Relaxed structures from a DFT study of the aqueous cleavage of the Sn-O bond of Sn(OH)3-OIn(OH)2(H2O) (a cluster model of an oxide of In, Ga, Zn or Sn, such as IGZO or ITO) by HCl; 3 further explicit waters, its parts already together

They can include metastable forms and fragments. Learned potentials proposed many of the starting structures.

The reactants' complex (1 Cl, 14 H, 1 In, 10 O and 1 Sn atoms, singlet), relaxed in B3LYP-D4 in a continuum of water:
27
pbc="F F F"
O -1.278 0.713 3.291
In -0.465 0.485 1.414
O 0.463 -1.511 1.813
O -1.171 2.525 0.642
O 0.572 0.4 -0.469
Sn 0.55 -1.06 -1.988
O 0.352 -2.495 -3.417
O 1.22 -2.308 -0.54
O -1.452 -0.75 -2.017
Cl 1.608 3.39 -0.415
O 1.434 1.554 2.101
O -2.265 -0.388 0.418
O 1.867 -0.02 -3.083
H -2.174 0.342 3.302
H 0.752 -1.933 0.94
H -0.39 3.014 0.271
H -1.522 3.087 1.353
H 1.218 -2.776 -3.75
H -0.145 -2.134 2.242
H -1.906 -1.383 -2.597
H 1.157 -3.238 -0.812
H 1.309 2.046 2.93
H 1.677 2.232 1.419
H -2.044 -0.591 -0.551
H -2.552 -1.225 0.817
H 2.214 0.755 -2.612
H 0.971 1.269 -0.7

The products' complex (1 Cl, 14 H, 1 In, 10 O and 1 Sn atoms, singlet), relaxed in B3LYP-D4 in a continuum of water:
27
pbc="F F F"
O -1.689 -1.35 0.41
In 0.145 -2.015 -0.275
O 0.978 -2.285 1.815
O -0.438 -1.2 -2.29
O 1.826 -0.635 -0.46
Sn -0.826 2.235 -0.317
O -0.997 1.35 -2.138
O -0.363 4.169 -0.062
O -1.056 1.077 1.292
Cl -3.255 2.818 -0.428
O 0.955 0.159 2.799
O 0.704 -3.898 -0.842
O 1.194 1.809 -0.36
H -1.958 -1.878 1.177
H 0.99 -1.381 2.264
H -0.646 -0.21 -2.249
H 0.26 -1.301 -2.957
H -1.89 1.476 -2.5
H 0.433 -2.863 2.373
H -1.373 0.172 0.993
H -1.167 4.713 -0.051
H 1.782 0.61 2.571
H 0.256 0.588 2.228
H 0.387 -4.072 -1.742
H 1.573 0.373 -0.425
H 1.665 2.31 -1.045
H 2.508 -0.772 0.217

An intermediate (1 Cl, 14 H, 1 In, 10 O and 1 Sn atoms, singlet), relaxed in B3LYP-D4 in a continuum of water:
27
pbc="F F F"
O 2.133 -1.046 -3.219
In 1.235 -0.098 -1.649
O 2.718 -1.038 -0.23
O -0.452 0.844 -2.834
O -0.316 -1.024 -0.481
Sn -1.735 -0.044 0.759
O -2.212 0.974 -0.961
O -2.926 1.074 1.981
O -0.278 1.602 1.105
Cl -3.396 -1.82 0.376
O 1.883 -0.744 2.244
O 1.545 1.708 -0.668
O -0.769 -1.034 2.279
H 1.633 -0.866 -4.029
H 2.865 -1.982 -0.403
H -0.787 0.27 -3.542
H -1.209 0.94 -2.157
H -2.567 1.852 -0.754
H 2.407 -0.97 0.729
H 0.175 1.498 1.959
H -3.789 0.647 2.101
H 0.89 -0.862 2.296
H 2.255 -1.393 2.86
H 1.381 2.454 -1.265
H 0.472 1.7 0.396
H -1.191 -0.837 3.13
H 0.036 -1.805 -0.024
